Relaxed structures: Pnma CaMnO3(010) on P4/nmm WO3(001)

1 cell of CaMnO3(010) on 1 of WO3(001), with [100] along [100]; the film is strained by +1.1% and +0.4% in the plane and −0.6% along its normal. The learned potential PET-MAD placed the film on the substrate, for up to three pairs of terminations. DFT then relaxed up to 6 Å on each side of the interface, with the rest of the substrate held and the rest of the film rigid, and the same atoms of each slab alone.

The interface (12 Ca, 12 Mn, 72 O and 12 W atoms), relaxed in r2SCAN+rVV10:
108
Lattice="5.3025 0 0 0 5.3025 0 0 0 60.48" pbc="T T F"
O 0 2.65 6.833
W 0.006 2.653 8.518
O 1.351 1.299 8.793
O 3.949 1.298 8.795
O 1.346 4.006 8.783
O 3.942 3.998 8.783
W 2.656 0.001 9.209
O 5.3 2.655 10.841
O 2.653 5.3 10.927
W 0 2.651 12.596
O 1.326 1.326 12.852
O 3.977 1.326 12.852
O 1.326 3.977 12.852
O 3.977 3.977 12.852
W 2.651 0 13.109
O 0 2.651 14.763
O 2.651 0 14.862
W 0 2.651 16.516
O 1.326 1.326 16.773
O 3.977 1.326 16.773
O 1.326 3.977 16.773
O 3.977 3.977 16.773
W 2.651 0 17.029
O 0 2.651 18.683
O 2.651 0 18.782
W 0 2.651 20.436
O 1.326 1.326 20.693
O 3.977 1.326 20.693
O 1.326 3.977 20.693
O 3.977 3.977 20.693
W 2.651 0 20.95
O 0 2.651 22.604
O 2.651 0 22.703
W 0 2.651 24.357
O 1.326 1.326 24.613
O 3.977 1.326 24.613
O 1.326 3.977 24.613
O 3.977 3.977 24.613
W 2.651 5.3 24.905
O 0.008 2.683 26.541
O 2.646 5.29 26.658
W 5.3 2.651 28.261
O 1.298 1.346 28.671
O 3.996 1.352 28.66
O 1.3 3.949 28.739
O 4.001 3.955 28.715
W 2.649 0 28.947
O 2.669 0.069 30.658
O 0.097 0.947 32.843
O 2.749 3.034 32.851
Ca 2.983 0.701 32.951
Ca 0.357 3.268 33.013
O 4.342 4.429 34.444
O 1.686 4.851 34.443
Mn 0.152 0.671 34.644
Mn 2.812 3.31 34.645
O 3.922 1.783 34.928
O 1.264 2.206 34.924
Ca 2.608 0.689 36.546
O 0.208 0.316 36.554
Ca 5.262 3.297 36.553
O 2.864 3.668 36.559
O 3.958 1.812 38.103
O 1.306 2.165 38.097
Mn 0.15 0.669 38.372
Mn 2.802 3.32 38.372
O 4.297 4.477 38.649
O 1.641 4.825 38.642
Ca 2.976 0.654 40.213
O 0.093 1.054 40.214
O 2.728 2.959 40.213
Ca 0.321 3.37 40.214
O 4.297 4.476 41.778
O 1.642 4.825 41.785
Mn 0.151 0.669 42.055
Mn 2.802 3.319 42.055
O 3.959 1.813 42.324
O 1.306 2.166 42.332
O 0.207 0.284 43.896
Ca 2.627 0.682 43.896
Ca 5.282 3.273 43.896
O 2.876 3.681 43.896
O 3.958 1.812 45.468
O 1.306 2.165 45.462
Mn 0.15 0.669 45.737
Mn 2.802 3.32 45.737
O 4.297 4.477 46.014
O 1.641 4.825 46.007
Ca 2.976 0.654 47.578
O 0.093 1.054 47.579
O 2.728 2.959 47.578
Ca 0.321 3.37 47.579
O 4.28 4.488 49.082
O 1.631 4.831 49.085
Mn 0.145 0.625 49.418
Mn 2.795 3.392 49.42
O 3.984 1.829 49.753
O 1.333 2.189 49.758
O 0.315 0.127 51.255
O 2.969 3.89 51.255
Ca 2.567 0.942 51.39
Ca 5.218 3.076 51.389
O 4.161 1.615 52.936
O 1.511 2.401 52.935
Mn 5.236 0.305 53.05
Mn 2.585 3.712 53.05
O 4.226 4.191 53.559
O 1.576 5.13 53.56

The strained slab of Pnma CaMnO3(010) alone (12 Ca, 12 Mn and 36 O atoms), relaxed in r2SCAN+rVV10:
60
Lattice="5.3025 0 0 0 5.3025 0 0 0 34.56" pbc="T T F"
O 0.089 0.944 6.912
O 2.739 3.078 6.912
Ca 2.983 0.761 7.127
Ca 0.332 3.259 7.127
O 4.329 4.457 8.535
O 1.678 4.867 8.537
Mn 0.153 0.678 8.746
Mn 2.805 3.343 8.746
O 3.92 1.805 9.004
O 1.269 2.216 9.005
O 0.204 0.333 10.633
O 2.861 3.687 10.637
Ca 2.609 0.709 10.658
Ca 5.263 3.312 10.658
O 3.953 1.829 12.198
O 1.3 2.182 12.191
Mn 0.145 0.686 12.467
Mn 2.797 3.337 12.466
O 4.292 4.493 12.744
O 1.636 4.841 12.736
Ca 2.971 0.671 14.308
O 0.088 1.071 14.308
O 2.723 2.976 14.308
Ca 0.316 3.386 14.308
O 4.292 4.492 15.873
O 1.637 4.841 15.879
Mn 0.146 0.686 16.149
Mn 2.797 3.336 16.149
O 3.954 1.83 16.418
O 1.301 2.183 16.426
O 0.202 0.301 17.99
Ca 2.621 0.699 17.99
Ca 5.277 3.29 17.991
O 2.87 3.698 17.991
O 3.953 1.829 19.563
O 1.3 2.182 19.556
Mn 0.145 0.686 19.832
Mn 2.797 3.337 19.831
O 4.292 4.493 20.109
O 1.636 4.841 20.101
Ca 2.971 0.671 21.673
O 0.088 1.071 21.673
O 2.723 2.976 21.673
Ca 0.316 3.386 21.673
O 4.275 4.505 23.177
O 1.626 4.848 23.179
Mn 0.14 0.642 23.512
Mn 2.79 3.409 23.514
O 3.979 1.846 23.847
O 1.328 2.206 23.852
O 0.31 0.143 25.35
O 2.963 3.906 25.349
Ca 2.562 0.958 25.484
Ca 5.213 3.093 25.484
O 4.156 1.631 27.03
O 1.506 2.417 27.029
Mn 5.231 0.321 27.144
Mn 2.579 3.729 27.144
O 4.221 4.208 27.653
O 1.571 5.146 27.654

The interface (12 Ca, 12 Mn, 72 O and 12 W atoms), relaxed in r2SCAN+rVV10:
108
Lattice="5.3025 0 0 0 5.3025 0 0 0 60.48" pbc="T T F"
O 0 2.65 7.186
W 0.006 2.653 8.871
O 1.351 1.299 9.146
O 3.949 1.298 9.148
O 1.346 4.006 9.136
O 3.942 3.998 9.136
W 2.656 0.001 9.562
O 5.3 2.655 11.194
O 2.653 5.3 11.28
W 0 2.651 12.948
O 1.326 1.326 13.205
O 3.977 1.326 13.205
O 1.326 3.977 13.205
O 3.977 3.977 13.205
W 2.651 0 13.462
O 0 2.651 15.116
O 2.651 0 15.215
W 0 2.651 16.869
O 1.326 1.326 17.125
O 3.977 1.326 17.125
O 1.326 3.977 17.125
O 3.977 3.977 17.125
W 2.651 0 17.382
O 0 2.651 19.036
O 2.651 0 19.135
W 0 2.651 20.789
O 1.326 1.326 21.046
O 3.977 1.326 21.046
O 1.326 3.977 21.046
O 3.977 3.977 21.046
W 2.651 0 21.302
O 0 2.651 22.956
O 2.651 0 23.055
W 0 2.651 24.709
O 1.326 1.326 24.966
O 3.977 1.326 24.966
O 1.326 3.977 24.966
O 3.977 3.977 24.966
W 2.651 0.003 25.247
O 0.004 2.619 26.881
O 2.649 0.024 27.005
W 0.002 2.669 28.602
O 1.304 1.361 29.04
O 4.006 1.355 29.04
O 1.302 3.974 28.962
O 3.998 3.968 28.968
W 2.653 0.017 29.232
O 2.658 5.221 30.946
O 3.801 3.384 32.578
O 1.133 3.62 32.558
Mn 0.006 2.281 32.945
Mn 2.671 4.824 32.851
O 4.006 0.777 33.108
O 1.324 0.988 33.084
Ca 2.74 2.156 34.551
O 2.531 4.471 34.645
Ca 0.104 4.92 34.56
O 5.173 2.617 34.68
O 4.11 0.68 36.21
O 1.455 1.075 36.21
Mn 5.23 2.199 36.513
Mn 2.585 4.856 36.485
O 3.726 3.334 36.772
O 1.077 3.718 36.772
O 5.283 1.83 38.319
Ca 2.4 2.228 38.318
Ca 5.056 4.819 38.319
O 2.649 5.228 38.319
O 3.731 3.359 39.891
O 1.079 3.712 39.884
Mn 5.226 2.216 40.16
Mn 2.575 4.866 40.16
O 4.07 0.721 40.437
O 1.415 1.069 40.429
Ca 2.749 2.2 42.001
O 5.169 2.6 42.001
O 2.502 4.505 42.001
Ca 0.095 4.916 42.001
O 4.07 0.72 43.566
O 1.415 1.069 43.572
Mn 5.227 2.216 43.842
Mn 2.575 4.866 43.842
O 3.733 3.36 44.111
O 1.079 3.712 44.119
O 5.283 1.83 45.683
Ca 2.4 2.228 45.683
Ca 5.056 4.819 45.684
O 2.649 5.228 45.684
O 1.079 3.712 47.249
O 3.731 3.359 47.256
Mn 5.226 2.216 47.525
Mn 2.575 4.866 47.524
O 4.07 0.721 47.802
O 1.415 1.069 47.794
Ca 2.749 2.192 49.358
O 5.161 2.575 49.373
O 2.504 4.511 49.371
Ca 0.098 4.894 49.36
O 4.09 0.698 50.974
O 1.439 1.085 50.976
Mn 5.219 2.226 51.248
Mn 2.567 4.86 51.25
O 3.707 3.348 51.445
O 1.056 3.74 51.448
Ca 2.398 2.143 52.909
Ca 5.047 4.943 52.91
O 5.281 1.966 53.082
O 2.634 5.122 53.085

The strained slab of Pnma CaMnO3(010) alone (12 Ca, 12 Mn and 36 O atoms), relaxed in r2SCAN+rVV10:
60
Lattice="5.3025 0 0 0 5.3025 0 0 0 34.56" pbc="T T F"
O 3.769 3.381 7.154
O 1.117 3.7 7.152
Mn 0.067 2.305 7.491
Mn 2.717 4.774 7.491
O 4.021 0.739 7.612
O 1.371 1.038 7.612
Ca 2.793 2.136 9.099
Ca 0.142 4.944 9.098
O 5.186 2.62 9.236
O 2.532 4.46 9.236
O 4.126 0.691 10.766
O 1.475 1.085 10.772
Mn 5.267 2.214 11.075
Mn 2.618 4.866 11.074
O 3.752 3.352 11.346
O 1.103 3.727 11.349
O 0.008 1.843 12.889
Ca 2.428 2.241 12.888
Ca 5.084 4.832 12.889
O 2.677 5.24 12.889
O 3.759 3.371 14.461
O 1.107 3.724 14.454
Mn 5.254 2.228 14.73
Mn 2.603 4.879 14.73
O 4.098 0.733 15.007
O 1.442 1.081 14.999
Ca 2.777 2.213 16.571
O 5.197 2.613 16.571
O 2.53 4.518 16.571
Ca 0.122 4.929 16.571
O 4.098 0.732 18.136
O 1.443 1.081 18.142
Mn 5.255 2.228 18.412
Mn 2.603 4.878 18.412
O 3.761 3.372 18.681
O 1.107 3.725 18.689
O 0.008 1.843 20.253
Ca 2.428 2.241 20.253
Ca 5.084 4.832 20.254
O 2.677 5.24 20.254
O 3.759 3.371 21.826
O 1.107 3.724 21.819
Mn 5.254 2.228 22.095
Mn 2.603 4.879 22.095
O 4.098 0.733 22.372
O 1.442 1.081 22.364
Ca 2.777 2.204 23.928
O 5.189 2.588 23.943
O 2.532 4.524 23.941
Ca 0.126 4.907 23.93
O 4.118 0.71 25.544
O 1.467 1.097 25.546
Mn 5.247 2.239 25.818
Mn 2.595 4.873 25.82
O 3.734 3.361 26.015
O 1.084 3.753 26.018
Ca 2.426 2.156 27.479
Ca 5.075 4.956 27.48
O 0.007 1.978 27.652
O 2.661 5.135 27.655
